Relaxed point defects in Cs2Cu2SnO4 (C2/c)

Each is one defect in a periodic cell, named by the atoms that it adds and removes. Nearby atoms may have rearranged, and its site needn't be the most stable one. Unless it was free, the lattice is the bulk crystal's, which may come from another functional.

O in place of one Cu atom (Cs12Cu11O25Sn6, charge -3), loosely relaxed in r2SCAN:
54
Lattice="3.4465 0 -9.0985 -6.3528 -10.9817 -0.0967 -6.3528 10.9817 -0.0967" pbc="T T T"
Cu 1.985 -1.422 -9.024
O -9.153 0.279 -9.03
O -2.658 -1.587 -8.177
O -5.028 3.809 -8.2
O -2.498 5.786 -7.998
O -4.981 -3.964 -7.918
O 1.045 -0.445 -7.809
Cs -1.444 -6.117 -7.675
Cs -7.856 -2.503 -7.579
Cs -1.423 0.989 -7.641
Cs -6.592 0.965 -7.485
O -3.14 -8.258 -7.33
Sn -3.861 -10.125 -7.228
Sn -3.796 -2.677 -6.997
Sn -3.711 4.64 -6.959
Cs -5.886 -6.616 -6.365
O -4.934 -1.449 -5.958
O -2.526 3.419 -5.967
O -9.044 -0.037 -5.926
O 0.971 1.599 -5.906
O -2.467 -3.588 -5.814
Cs 0.287 -2.437 -5.848
O -4.75 5.856 -5.798
Cu -5.786 -2.51 -4.762
Cu -3.419 -4.643 -4.709
Cu -3.389 2.517 -4.665
Cu -5.663 4.783 -4.664
Cu -9.968 -0.823 -4.572
Cu 0.489 0.891 -4.328
Cs -9.231 2.633 -4.285
O -4.36 -5.776 -3.652
O -6.751 -3.497 -3.593
O -6.606 3.836 -3.466
O -4.146 1.521 -3.355
O -4.473 9.224 -3.191
Cs -2.714 -1.065 -3.113
Cs -3.268 6.675 -2.932
O -0.076 0.447 -2.675
Sn -5.47 -4.574 -2.534
Sn -5.322 2.77 -2.391
Cs -7.671 -0.947 -1.887
Cs -7.857 6.203 -1.557
Sn -5.381 10.196 -1.57
O -4.181 -3.529 -1.457
O -6.58 -5.712 -1.377
O -6.501 1.673 -1.252
O -4.086 3.909 -1.342
Cs -1.298 2.566 -1.214
O -6.715 8.705 -1.243
O -10.064 -0.812 -0.623
Cu -5.123 -2.611 -0.211
Cu -7.467 2.793 -0.215
Cu -7.495 -4.744 -0.147
Cu -5.047 4.783 -0.101

O in place of one Cu atom (Cs12Cu11O25Sn6, charge -2, atomic moments summing to 0.9 μB), relaxed in r2SCAN:
54
Lattice="3.4465 0 -9.0985 -6.3528 -10.9817 -0.0967 -6.3528 10.9817 -0.0967" pbc="T T T"
Cu 2.045 -1.26 -9.013
O -9.324 0.063 -8.971
O -2.669 -1.568 -8.193
O -5.032 3.775 -8.228
O -2.537 5.826 -8.029
O -5.006 -3.93 -7.95
Cs -1.43 -6.118 -7.664
O 1.041 -0.46 -7.742
Cs -7.797 -2.508 -7.611
Cs -1.465 1.017 -7.605
O -3.052 -8.349 -7.403
Cs -6.57 0.971 -7.433
Sn -3.9 -10.111 -7.107
Sn -3.81 -2.66 -7.017
Sn -3.727 4.642 -7
Cs -5.937 -6.524 -6.316
O -4.955 -1.425 -5.989
O -2.528 3.468 -5.964
O -9.061 -0.041 -5.853
O 0.957 1.682 -5.875
O -2.498 -3.569 -5.821
Cs 0.235 -2.516 -5.782
O -4.805 5.833 -5.849
Cu -5.764 -2.484 -4.761
Cu -3.419 -4.623 -4.695
Cu -3.372 2.541 -4.665
Cu -5.677 4.751 -4.692
Cu -9.992 -0.91 -4.564
Cu 0.47 0.941 -4.315
Cs -9.217 2.632 -4.179
O -4.303 -5.758 -3.594
O -6.68 -3.475 -3.561
O -6.586 3.808 -3.464
O -4.095 1.541 -3.34
O -4.526 9.048 -3.259
Cs -2.779 -1.05 -3.209
Cs -3.142 6.51 -3.052
O -0.085 0.435 -2.68
Sn -5.417 -4.554 -2.484
Sn -5.287 2.774 -2.375
Cs -7.655 -0.944 -1.878
Sn -5.368 10.105 -1.721
Cs -7.832 6.137 -1.643
O -6.551 -5.699 -1.357
O -4.12 -3.51 -1.4
O -4.066 3.937 -1.332
O -6.827 8.771 -1.274
O -6.451 1.655 -1.242
Cs -1.287 2.584 -1.177
O -10.133 -0.676 -0.709
Cu -5.109 -2.595 -0.194
Cu -7.448 2.767 -0.226
Cu -7.496 -4.734 -0.147
Cu -5.039 4.835 -0.114

O in place of one Sn atom (Cs12Cu12O25Sn5, charge -2, atomic moments summing to 1.9 μB), loosely relaxed in r2SCAN:
54
Lattice="3.4465 0 -9.0985 -6.3528 -10.9817 -0.0967 -6.3528 10.9817 -0.0967" pbc="T T T"
O 0.043 -1.112 -8.991
O -4.849 4.146 -8.38
O -8.036 2.253 -8.315
O -2.678 -1.586 -8.108
O -5.01 -3.889 -7.992
O -2.212 5.935 -7.866
Cs -1.232 -6.09 -7.769
Cs -1.532 1.105 -7.77
Cs -7.758 -2.239 -7.644
Sn -3.777 -2.731 -6.955
Sn -3.621 4.852 -7.005
O 1.208 1.169 -6.714
Cs -6.178 -6.132 -6.102
Cs 0.302 -2.255 -6.103
Cs -6.376 1.146 -6.024
O -4.967 -1.561 -5.903
O -2.526 3.606 -5.93
O -4.78 5.982 -5.877
O -2.445 -3.656 -5.805
O 0.625 1.992 -5.693
Cu -5.715 4.875 -4.778
Cu -3.364 -4.708 -4.661
Cu -5.827 -2.658 -4.734
O -8.323 -0.256 -4.664
Cu -3.442 2.651 -4.715
Cu -9.716 -1.228 -4.302
Cu 0.093 1.052 -4.253
O -6.705 -3.716 -3.561
Cs -9.425 2.312 -3.609
O -6.679 3.875 -3.62
O -4.738 8.693 -3.584
O -4.231 -5.834 -3.523
O -4.348 1.61 -3.542
Cs -3.214 -0.969 -3.265
Cs -3.079 6.264 -3.12
O -0.466 0.179 -2.788
Sn -5.431 2.846 -2.459
Sn -5.434 -4.715 -2.422
Sn -5.49 9.862 -2.181
Cs -7.504 -0.991 -1.816
Cs -7.815 6.122 -1.775
O -4.197 -3.58 -1.373
O -4.165 3.931 -1.391
O -6.596 -5.835 -1.286
O -6.605 1.714 -1.341
O -10.32 -0.426 -1.221
O -6.541 8.701 -0.974
Cs -1.369 2.26 -0.443
Cu -1.797 -1.67 -0.33
Cu -7.47 2.906 -0.291
Cu -10.874 0.994 -0.236
Cu -7.522 -4.8 -0.128
Cu -4.825 -2.356 -0.118
Cu -4.955 4.896 -0.084

O in place of one Sn atom (Cs12Cu12O25Sn5, charge -4), relaxed in r2SCAN:
54
Lattice="3.4465 0 -9.0985 -6.3528 -10.9817 -0.0967 -6.3528 10.9817 -0.0967" pbc="T T T"
Cu -1.637 -2.556 -9.155
Cu -1.581 4.935 -9.142
Cs 2.054 2.202 -8.917
O 0.618 -0.542 -8.817
O -4.877 4.071 -8.44
O -7.902 1.997 -8.21
O -5.042 -3.735 -8.062
O -2.628 -1.5 -8.041
O -2.371 6.008 -7.895
Cs -1.294 -6.269 -7.811
Cs -7.77 -2.108 -7.614
Cs -1.316 1.13 -7.612
Sn -3.745 -2.707 -6.961
Sn -3.745 4.876 -7.042
O -5.264 -8.587 -6.379
Cs 0.287 -2.302 -6.23
Cs -6.284 -5.939 -6.079
Cs -6.251 1.074 -6.074
O -5.062 5.899 -5.994
O -2.473 -3.833 -5.936
O -2.63 3.762 -5.861
O -4.866 -1.55 -5.829
O -8.161 -0.584 -5.018
O 0.279 2.469 -5.015
Cu -5.85 4.825 -4.759
Cu -3.351 -4.757 -4.663
Cu -5.78 -2.602 -4.656
Cu -3.488 2.719 -4.677
Cu -9.498 -1.585 -4.476
Cu -0.147 0.864 -4.344
Cs -9.626 2.134 -4.261
O -0.575 -0.715 -3.604
O -4.439 8.356 -3.562
O -6.637 -3.653 -3.452
O -4.341 1.648 -3.498
O -6.713 3.848 -3.505
O -4.162 -5.801 -3.418
Cs -2.915 5.978 -3.187
Cs -3.363 -0.958 -2.832
Sn -5.457 9.672 -2.491
Sn -5.434 2.838 -2.371
Sn -5.401 -4.714 -2.33
O -10.473 0.001 -1.951
Cs -7.693 -0.968 -1.826
Cs -7.81 6.207 -1.723
O -6.635 -5.832 -1.259
O -4.191 3.952 -1.306
O -4.181 -3.652 -1.194
O -6.492 1.608 -1.24
O -6.319 8.638 -1.049
Cu -10.897 1.005 -0.484
Cu -1.386 -1.392 -0.26
Cu -7.447 2.81 -0.275
Cu -7.545 -4.732 -0.135

O in place of one Sn atom (Cs12Cu12O25Sn5, charge -1, atomic moments summing to 2.8 μB), loosely relaxed in r2SCAN:
54
Lattice="3.4465 0 -9.0985 -6.3528 -10.9817 -0.0967 -6.3528 10.9817 -0.0967" pbc="T T T"
Cu -1.511 4.847 -9.168
O 0.032 -1.139 -8.93
O -4.876 4.033 -8.309
O -2.741 -1.587 -8.183
O -8.128 2.259 -8.249
O -5.048 -3.9 -7.997
O -2.251 5.902 -7.89
Cs -1.544 1.058 -7.809
Cs -1.232 -6.052 -7.723
Cs -7.825 -2.269 -7.603
Sn -3.809 -2.724 -6.989
Sn -3.611 4.792 -6.992
O 1.292 1.067 -6.714
Cs -6.177 -6.131 -6.107
Cs 0.27 -2.364 -6.111
Cs -6.25 1.169 -6.05
O -4.982 -1.558 -5.909
O -2.481 3.553 -5.938
O -4.743 5.944 -5.855
O -2.472 -3.635 -5.832
O 0.747 1.922 -5.757
O -8.383 -0.17 -4.83
Cu -5.681 4.839 -4.759
Cu -3.382 -4.671 -4.664
Cu -5.831 -2.652 -4.73
Cu -3.373 2.629 -4.68
Cu -9.756 -1.111 -4.365
Cu 0.159 1.055 -4.29
Cs -9.367 2.409 -3.559
O -6.65 3.85 -3.603
O -4.71 8.798 -3.578
O -4.233 -5.801 -3.517
O -6.718 -3.69 -3.548
O -4.289 1.594 -3.507
Cs -3.159 -1.026 -3.295
Cs -3.101 6.281 -3.082
O -0.428 0.269 -2.797
Sn -5.432 -4.679 -2.409
Sn -5.403 2.824 -2.442
Sn -5.515 9.911 -2.156
Cs -7.564 -1.002 -1.83
Cs -7.816 6.109 -1.725
O -4.184 -3.551 -1.373
O -6.611 1.691 -1.357
O -6.573 -5.82 -1.27
O -4.135 3.877 -1.348
O -10.375 -0.359 -1.162
O -6.559 8.71 -1.003
Cs -1.446 2.356 -0.615
Cu -1.803 -1.662 -0.321
Cu -7.479 2.856 -0.275
Cu -10.945 1.036 -0.183
Cu -7.528 -4.796 -0.122
Cu -4.835 -2.351 -0.123

O in place of one Sn atom (Cs12Cu12O25Sn5, charge -3, atomic moments summing to 1 μB), loosely relaxed in r2SCAN:
54
Lattice="3.4465 0 -9.0985 -6.3528 -10.9817 -0.0967 -6.3528 10.9817 -0.0967" pbc="T T T"
Cu -1.635 -2.581 -9.157
Cu -1.605 4.921 -9.155
Cs 1.978 2.328 -9.006
O 0.681 -0.504 -8.781
O -4.913 4.021 -8.414
O -5.041 -3.694 -8.095
O -7.988 1.966 -8.145
O -2.588 -1.524 -8.02
O -2.409 5.991 -7.917
Cs -1.323 -6.24 -7.777
Cs -7.737 -2.2 -7.636
Cs -1.379 1.159 -7.589
Sn -3.733 -2.721 -6.956
Sn -3.753 4.84 -7.039
O -5.247 -8.598 -6.423
Cs 0.271 -2.345 -6.197
Cs -6.291 -5.926 -6.104
Cs -6.13 1.09 -6.067
O -5.036 5.891 -5.975
O -2.467 -3.858 -5.94
O -2.618 3.726 -5.88
O -4.858 -1.569 -5.822
O -8.16 -0.564 -5.069
O 0.287 2.453 -5.082
Cu -5.839 4.81 -4.755
Cu -3.351 -4.771 -4.662
Cu -5.779 -2.613 -4.651
Cu -3.476 2.706 -4.676
Cu -9.472 -1.534 -4.475
Cu -0.117 0.863 -4.375
Cs -9.6 2.219 -4.311
O -0.563 -0.697 -3.606
O -4.39 8.429 -3.553
O -6.653 -3.65 -3.45
O -4.331 1.638 -3.494
O -6.718 3.831 -3.514
O -4.171 -5.811 -3.422
Cs -2.926 5.966 -3.165
Cs -3.371 -0.959 -2.885
Sn -5.46 9.702 -2.486
Sn -5.442 2.818 -2.378
Sn -5.403 -4.715 -2.341
O -10.496 0.009 -1.858
Cs -7.67 -0.977 -1.755
Cs -7.831 6.164 -1.724
O -4.205 3.939 -1.313
O -6.61 -5.825 -1.238
O -4.174 -3.631 -1.225
O -6.498 1.597 -1.233
O -6.342 8.661 -1.061
Cu -10.972 1.01 -0.423
Cu -1.365 -1.358 -0.251
Cu -7.454 2.784 -0.256
Cu -7.533 -4.71 -0.142

O in place of one Sn atom (Cs12Cu12O25Sn5, charge +1, atomic moments summing to 2.8 μB), loosely relaxed in r2SCAN:
54
Lattice="3.4465 0 -9.0985 -6.3528 -10.9817 -0.0967 -6.3528 10.9817 -0.0967" pbc="T T T"
Cu -4.108 -4.635 -9.164
Cu -4.086 2.677 -9.21
Cu -1.332 -2.273 -9.066
Cu -8.449 1.016 -8.998
O 0.189 -1.321 -8.483
O -5.067 3.671 -8.071
O -5.092 -3.694 -7.984
Cs -7.887 -2.485 -7.983
O -2.673 -1.5 -8.04
O -2.581 5.805 -8.014
O -3.053 -8.929 -7.775
Cs -1.265 1.148 -7.75
Cs -1.439 -6.207 -7.588
O -3.97 -9.772 -7.012
Sn -3.776 -2.671 -6.907
Sn -3.75 4.634 -6.933
Cs -6.158 -6.145 -6.247
O -4.646 -8.892 -6.065
Cs -6.207 1.138 -6.1
O -2.492 -3.754 -5.852
O -2.466 3.547 -5.876
Cs 0.314 -2.54 -5.771
O -4.866 5.788 -5.78
O -4.845 -1.499 -5.744
O -7.706 -1.251 -5.246
Cu 0.788 1.096 -4.771
Cu -6.197 -2.256 -4.716
Cu -3.408 2.607 -4.664
Cu -5.8 4.697 -4.673
Cu -3.468 -4.663 -4.641
Cu -9.184 -1.527 -4.367
O -4.415 -5.666 -3.473
O -0.187 0.332 -3.479
O -4.3 1.573 -3.471
O -6.774 3.707 -3.521
O -6.806 -3.355 -3.35
Cs -3.044 -1.014 -3.385
O -4.283 8.993 -3.314
Cs -9.499 2.649 -3.131
Cs -3.133 6.197 -3.076
Sn -5.472 2.729 -2.38
Sn -5.497 -4.449 -2.346
Sn -5.505 10.17 -2.33
Cs -1.478 2.68 -1.622
Cs -7.872 6.147 -1.646
O -6.773 8.949 -1.463
O -4.179 -3.358 -1.349
Cs -7.915 -0.988 -1.314
O -4.197 3.807 -1.307
O -6.585 -5.646 -1.206
O -6.608 1.591 -1.233
O -10.816 0.186 -1.065
Cu -1.819 -1.581 -0.328
Cu -5.135 4.759 -0.097

Cs in place of one O atom (Cs13Cu12O23Sn6, charge +1), loosely relaxed in r2SCAN:
54
Lattice="3.4465 0 -9.0985 -6.3528 -10.9817 -0.0967 -6.3528 10.9817 -0.0967" pbc="T T T"
Cu -8.481 0.994 -9.239
Cu -4.137 -4.69 -9.144
Cu -1.668 -2.773 -9.054
Cu -4.063 2.577 -9.037
Cs 1.327 3.036 -8.973
Cu -1.794 4.796 -9.049
O -5.072 -3.717 -7.955
O -2.542 -1.699 -7.889
O -4.959 3.491 -7.775
O -2.588 5.825 -7.794
Cs -7.795 -2.499 -7.728
O 1.437 -0.299 -7.668
Cs -1.217 -6.135 -7.6
Cs -1.499 0.867 -7.479
Sn -3.35 -10.174 -7.056
Sn -3.737 -2.816 -6.787
Sn -3.734 4.628 -6.716
O -4.553 -8.862 -6.091
Cs -6.266 -5.9 -6.121
Cs 0.254 -2.571 -6.026
Cs -5.986 1.017 -6.016
O -8.668 -0.207 -5.771
O -2.537 -3.995 -5.738
O -4.838 -1.61 -5.683
O -4.951 5.805 -5.707
O -2.45 3.689 -5.511
Cu 0.827 0.878 -5.065
Cu -3.529 -4.912 -4.543
Cu -5.801 -2.616 -4.52
Cu -9.594 -1.056 -4.5
Cu -5.853 4.753 -4.543
Cu -3.481 2.659 -4.441
O -0.304 -0.189 -4.096
O -4.563 -5.942 -3.445
O -4.399 1.541 -3.355
Cs -9.302 2.467 -3.436
O -6.769 -3.537 -3.31
O -6.797 3.798 -3.349
Cs -6.832 -8.059 -3.169
O -10.433 -1.938 -3.149
Cs -3.109 -1.078 -3.117
Cs -3.196 6.291 -3.017
Sn -5.607 10.2 -2.609
Sn -5.525 -4.674 -2.267
Sn -5.551 2.715 -2.264
O -11.303 0.879 -1.843
Cs -7.777 6.293 -1.622
Cs -7.839 -1.136 -1.46
O -6.853 9.101 -1.549
O -6.744 -5.826 -1.19
O -4.351 3.905 -1.237
O -4.183 -3.798 -1.108
O -6.645 1.524 -1.132
Cu -1.265 -1.017 -0.047

Cs in place of one O atom (Cs13Cu12O23Sn6, charge +3), loosely relaxed in r2SCAN:
54
Lattice="3.4465 0 -9.0985 -6.3528 -10.9817 -0.0967 -6.3528 10.9817 -0.0967" pbc="T T T"
Cu -3.513 -4.033 -9.131
Cu -1.645 -2.359 -9.104
Cu -1.785 4.687 -9.142
O -2.816 -8.697 -8.122
Cs -5.039 -6.687 -8.123
O -2.691 5.818 -8.074
O 1.279 -0.086 -8.028
O -5.097 3.564 -7.999
O -2.341 -1.39 -7.754
Cs -7.893 -2.545 -7.73
Cs -1.423 1.26 -7.67
Cs -1.26 -6.127 -7.599
Sn -3.658 -2.737 -7.084
Sn -3.81 -10.015 -7.012
Sn -3.842 4.685 -6.947
Cs -6.108 1.055 -6.299
O -5.121 -1.742 -6.19
O -8.85 -0.058 -6.053
Cs 0.218 -2.419 -5.967
O -4.999 -8.852 -5.925
O -2.662 3.534 -5.86
O -5 5.857 -5.865
O -2.551 -3.66 -5.7
Cu -5.897 -2.701 -4.893
Cs -6.604 -6.689 -4.763
Cu -9.676 -0.974 -4.747
Cu 0.57 0.982 -4.658
Cu -3.578 2.598 -4.64
Cu -5.815 4.843 -4.617
Cu -3.41 -4.675 -4.529
O -6.734 -3.601 -3.599
Cs -3.1 -1.174 -3.453
O -0.332 -0.041 -3.49
O -4.391 1.53 -3.432
O -4.202 -5.685 -3.263
Cs -9.365 2.58 -3.266
O -6.676 3.963 -3.322
O -4.07 9.009 -3.348
Cs -3.202 6.321 -2.99
Sn -5.424 -4.424 -2.358
Sn -5.494 2.736 -2.319
Sn -5.39 10.084 -2.349
Cs -7.869 -0.969 -1.695
Cs -1.735 1.986 -1.724
Cs -7.852 6.323 -1.584
O -4.248 -3.189 -1.364
O -10.605 0.342 -1.392
O -6.772 1.61 -1.328
O -6.717 -5.418 -1.216
O -6.511 8.896 -1.242
O -4.2 3.628 -1.088
Cu -11.595 1.282 -0.232
Cu -1.188 -1.071 -0.067
Cu -7.646 2.634 -0.137

Cs in place of one O atom (Cs13Cu12O23Sn6, charge +2, atomic moments summing to 0.9 μB), loosely relaxed in r2SCAN:
54
Lattice="3.4465 0 -9.0985 -6.3528 -10.9817 -0.0967 -6.3528 10.9817 -0.0967" pbc="T T T"
Cu -3.568 -4.074 -9.103
Cu -1.64 -2.354 -9.11
Cu -1.786 4.696 -9.135
O -2.803 -8.686 -8.12
Cs -5.051 -6.724 -8.149
O 1.272 -0.036 -8.069
O -2.695 5.826 -8.062
O -5.108 3.58 -8.015
Cs -7.896 -2.524 -7.733
O -2.333 -1.412 -7.733
Cs -1.436 1.249 -7.667
Cs -1.27 -6.136 -7.561
Sn -3.666 -2.758 -7.08
Sn -3.802 -10.012 -7.027
Sn -3.853 4.683 -6.945
Cs -6.095 1.057 -6.303
O -5.103 -1.732 -6.167
O -8.842 -0.041 -6.055
Cs 0.224 -2.418 -5.972
O -4.99 -8.84 -5.938
O -2.659 3.543 -5.861
O -5 5.862 -5.857
O -2.553 -3.648 -5.671
Cu -5.892 -2.71 -4.887
Cs -6.605 -6.67 -4.797
Cu -9.692 -0.961 -4.759
Cu 0.582 0.992 -4.664
Cu -3.575 2.605 -4.633
Cu -5.818 4.839 -4.608
Cu -3.413 -4.678 -4.508
O -6.74 -3.623 -3.601
Cs -3.093 -1.176 -3.463
O -0.326 -0.028 -3.492
O -4.383 1.528 -3.422
O -4.086 9.001 -3.365
Cs -9.361 2.567 -3.255
O -6.686 3.948 -3.318
O -4.208 -5.697 -3.242
Cs -3.218 6.321 -3.007
Sn -5.385 10.086 -2.352
Sn -5.433 -4.43 -2.348
Sn -5.492 2.736 -2.314
Cs -7.866 -0.974 -1.711
Cs -1.718 2.006 -1.745
Cs -7.85 6.318 -1.575
O -4.254 -3.18 -1.381
O -10.586 0.322 -1.386
O -6.754 1.594 -1.316
O -6.509 8.892 -1.253
O -6.718 -5.433 -1.21
O -4.199 3.633 -1.084
Cu -11.585 1.272 -0.228
Cu -1.178 -1.044 -0.085
Cu -7.638 2.634 -0.135

Cu in place of one O atom (Cs12Cu13O23Sn6, charge -1), loosely relaxed in r2SCAN:
54
Lattice="3.4465 0 -9.0985 -6.3528 -10.9817 -0.0967 -6.3528 10.9817 -0.0967" pbc="T T T"
Cu -1.56 -2.495 -9.161
Cu -8.072 1.08 -9.25
Cu -1.678 4.606 -9.112
Cu -3.965 -4.592 -8.971
O -2.699 5.728 -8.051
O -2.65 -8.812 -8.041
O -2.447 -1.562 -7.879
O 1.283 -0.053 -7.884
O -5.015 3.378 -7.927
Cs -7.903 -2.502 -7.726
Cs -1.423 1.115 -7.71
Cs -1.331 -6.251 -7.612
Sn -3.631 -3.019 -7.07
Sn -3.785 -9.969 -6.916
Sn -3.813 4.577 -6.906
Cs -6.018 0.864 -6.255
O -5.11 -1.889 -6.234
Cs -6.107 -6.204 -6.052
Cs 0.178 -2.473 -6.061
O -8.851 -0.006 -5.895
O -5.067 5.753 -5.923
O -4.927 -8.793 -5.821
O -2.528 3.7 -5.664
O -2.468 -3.377 -5.421
Cu -5.833 -2.765 -4.825
Cu -9.813 -0.979 -4.722
Cu -3.514 2.624 -4.601
Cu -5.868 4.75 -4.634
Cu -3.365 -4.607 -4.47
Cu 0.526 1.166 -4.527
O -4.497 1.472 -3.603
Cs -3.029 6.336 -3.511
O -4.382 8.932 -3.492
O -4.262 -5.801 -3.423
O -6.657 -3.602 -3.441
Cs -3.09 -1.135 -3.301
O -0.399 0.242 -3.293
O -6.725 3.863 -3.324
Cs -9.43 2.537 -3.232
Sn -5.575 2.57 -2.359
Sn -5.359 -4.583 -2.298
Sn -5.506 10.088 -2.346
Cs -7.747 6.255 -1.606
Cs -7.894 -1.288 -1.536
Cs -1.474 2.801 -1.454
O -6.905 1.431 -1.442
O -4.086 -3.393 -1.343
O -10.557 0.082 -1.302
O -6.71 8.937 -1.292
O -6.367 -5.695 -1.034
O -4.33 3.275 -1.004
Cu -9.689 -4.749 -0.306
Cu -7.653 2.457 -0.146
Cu -1.263 -0.99 -0.032

Cu in place of one Sn atom (Cs12Cu13O24Sn5, charge -3), relaxed in r2SCAN:
54
Lattice="3.4465 0 -9.0985 -6.3528 -10.9817 -0.0967 -6.3528 10.9817 -0.0967" pbc="T T T"
Cu -1.691 -2.604 -9.161
Cu -7.949 0.945 -9.235
Cu -1.676 4.816 -9.143
O 1.3 0.036 -8.189
O -5.032 -3.672 -8.055
O -5.003 3.716 -8.099
O -2.57 -1.504 -8.01
O -2.56 5.889 -7.975
O -2.375 -8.975 -7.947
Cs -1.467 -6.369 -7.73
Cs -7.861 -2.31 -7.657
Cs -1.194 1.184 -7.685
Cu -3.767 -10.077 -6.925
Sn -3.765 -2.644 -6.921
Sn -3.767 4.726 -6.921
Cs 0.322 -2.309 -6.184
Cs -6.339 1.181 -6.156
Cs -6.075 -6.364 -6.113
O -5.16 -8.963 -5.892
O -4.966 5.895 -5.865
O -2.5 -3.669 -5.783
O -4.954 -1.497 -5.834
O -8.835 0.03 -5.66
O -2.539 3.707 -5.743
Cu -5.833 -2.591 -4.677
Cu -9.75 -1.092 -4.655
Cu -5.85 4.821 -4.697
Cu -3.412 -4.696 -4.616
Cu 0.415 0.951 -4.608
Cu -3.439 2.645 -4.591
Cs -9.464 2.369 -3.72
O -4.298 -5.801 -3.477
O -6.736 -3.603 -3.483
O -6.738 3.819 -3.486
O -4.349 8.703 -3.505
O -0.437 -0.118 -3.397
O -4.331 1.555 -3.447
Cs -3.085 6.154 -3.17
Cs -3.128 -1.088 -3.094
Sn -5.488 -4.671 -2.37
Sn -5.489 2.743 -2.372
Sn -5.49 9.866 -2.374
Cs -7.842 -1.086 -1.651
Cs -7.888 6.155 -1.577
O -10.541 -0.118 -1.351
O -6.683 -5.8 -1.267
O -4.232 -3.616 -1.254
O -6.66 1.565 -1.299
O -4.237 3.816 -1.258
O -6.633 8.705 -1.242
Cs -1.512 2.369 -1.031
Cu -7.552 2.655 -0.155
Cu -7.567 -4.694 -0.126
Cu -1.232 -1.091 -0.092

Cu in place of one Sn atom (Cs12Cu13O24Sn5, charge -1), relaxed in r2SCAN:
54
Lattice="3.4465 0 -9.0985 -6.3528 -10.9817 -0.0967 -6.3528 10.9817 -0.0967" pbc="T T T"
Cu -4.079 -4.757 -9.2
Cu -1.689 -2.643 -9.171
Cu -7.893 0.807 -9.24
Cu -1.686 4.773 -9.167
O 1.555 0.573 -8.35
O -5.042 3.614 -8.053
O -5.041 -3.772 -8.041
O -2.574 -1.583 -7.998
O -2.6 5.81 -7.992
O -8.605 1.721 -7.917
Cs -1.223 1.094 -7.798
Cs -1.493 -6.493 -7.658
Cs -7.767 -2.528 -7.705
Cu -3.762 -9.939 -6.92
Sn -3.768 -2.735 -6.924
Sn -3.768 4.625 -6.922
Cs -6.046 -6.494 -6.183
Cs 0.228 -2.534 -6.139
Cs -6.309 1.091 -6.041
O 1.086 1.727 -5.921
O -2.497 -3.772 -5.806
O -4.956 -1.583 -5.844
O -2.496 3.606 -5.794
O -4.924 5.814 -5.847
O -9.086 0.557 -5.492
Cu -5.842 -2.64 -4.668
Cu -9.981 -0.759 -4.702
Cu -5.843 4.777 -4.675
Cu -3.457 -4.754 -4.643
Cu 0.367 0.81 -4.604
Cu -3.441 2.613 -4.623
O -4.429 8.844 -3.662
O -4.391 -5.823 -3.516
O -4.359 1.574 -3.456
O -6.769 -3.576 -3.436
O -6.775 3.848 -3.444
O -0.519 -0.043 -3.27
Cs -9.53 2.497 -3.293
Cs -3.128 6.244 -3.178
Cs -3.206 -1.066 -3.068
Sn -5.488 -4.652 -2.369
Sn -5.489 2.779 -2.374
Sn -5.493 9.922 -2.372
Cs -7.768 -1.063 -1.674
Cs -7.849 6.242 -1.566
O -10.46 -0.045 -1.479
Cs -1.445 2.501 -1.459
O -4.204 -3.58 -1.302
O -6.624 1.58 -1.29
O -4.202 3.849 -1.304
O -6.589 -5.825 -1.226
O -6.561 8.851 -1.081
Cu -7.543 2.62 -0.124
Cu -1.003 -0.747 -0.042

Cu in place of one Sn atom (Cs12Cu13O24Sn5, charge -2, atomic moments summing to 1 μB), loosely relaxed in r2SCAN:
54
Lattice="3.4465 0 -9.0985 -6.3528 -10.9817 -0.0967 -6.3528 10.9817 -0.0967" pbc="T T T"
Cu -1.7 -2.619 -9.17
Cu -1.684 4.804 -9.146
O 1.386 0.239 -8.252
O -5.011 3.678 -8.084
O -2.349 -9.095 -7.95
O -5.043 -3.709 -8.045
O -2.578 -1.537 -8.009
O -2.576 5.861 -7.973
Cs -1.487 -6.445 -7.711
Cs -7.819 -2.393 -7.668
Cs -1.209 1.149 -7.689
Cu -3.767 -10.075 -6.921
Sn -3.766 -2.683 -6.923
Sn -3.768 4.688 -6.921
Cs 0.282 -2.394 -6.174
Cs -6.327 1.149 -6.154
Cs -6.052 -6.443 -6.132
O -5.179 -9.089 -5.892
O -4.952 5.867 -5.868
O -2.497 -3.719 -5.802
O -4.949 -1.534 -5.835
O -2.53 3.673 -5.755
O -8.921 0.237 -5.593
Cu -5.824 -2.615 -4.67
Cu -9.855 -0.961 -4.681
Cu -5.842 4.811 -4.692
Cu -3.431 -4.71 -4.626
Cu 0.378 0.898 -4.568
Cu -3.458 2.641 -4.602
Cs -9.509 2.407 -3.561
O -4.407 8.744 -3.59
O -4.336 -5.799 -3.488
O -6.75 -3.582 -3.46
O -4.358 1.569 -3.452
O -6.749 3.845 -3.468
O -0.496 -0.104 -3.321
Cs -3.1 6.194 -3.17
Cs -3.174 -1.062 -3.04
Sn -5.488 -4.652 -2.37
Sn -5.489 2.773 -2.372
Sn -5.489 9.88 -2.372
Cs -7.801 -1.059 -1.707
Cs -7.872 6.192 -1.575
O -10.48 -0.105 -1.427
O -6.648 -5.793 -1.255
O -4.219 -3.592 -1.277
O -6.632 1.578 -1.294
O -4.226 3.843 -1.276
Cs -1.465 2.409 -1.185
O -6.574 8.745 -1.155
Cu -11.352 0.897 -0.179
Cu -7.553 -4.701 -0.121
Cu -1.126 -0.959 -0.066
Cu -7.531 2.65 -0.143
